Relaxed surfaces of La3ZnO (Imma)

Miller indices refer to the conventional cell with roughly a = 7.2 Å, b = 10.1 Å, c = 7.0 Å. A slab's termination, or an adsorbate's site, needn't be the most stable one. Unless it was free, the lattice is the bulk crystal's, which may come from another functional.

A (101) slab with N added as an adsorbate (La12NO4Zn4), relaxed in RPBE with the first 10 atoms held:
21
Lattice="7.1846 0 0 -0.0157 7.1845 0 0 0 23.615" pbc="T T F"
La 1.62 5.224 6.487
O 0.164 0.018 6.852
La 2.138 1.624 6.916
O 3.603 3.756 6.852
La 5.204 5.734 6.916
La 5.738 2.151 7.092
Zn 3.599 0.007 9.368
La 3.411 3.851 9.42
La 0.243 7.012 9.42
Zn 0.071 3.671 9.472
La 5.286 1.68 11.699
La 1.697 1.897 11.831
O 0.009 0.013 12.035
O 3.615 3.55 12.047
La 5.507 5.283 12.035
La 1.921 5.497 12.032
Zn 7.155 3.588 14.007
Zn 3.8 7.043 14.044
N 1.518 2.113 14.338
La 0.206 0.304 14.572
La 3.402 3.301 14.569
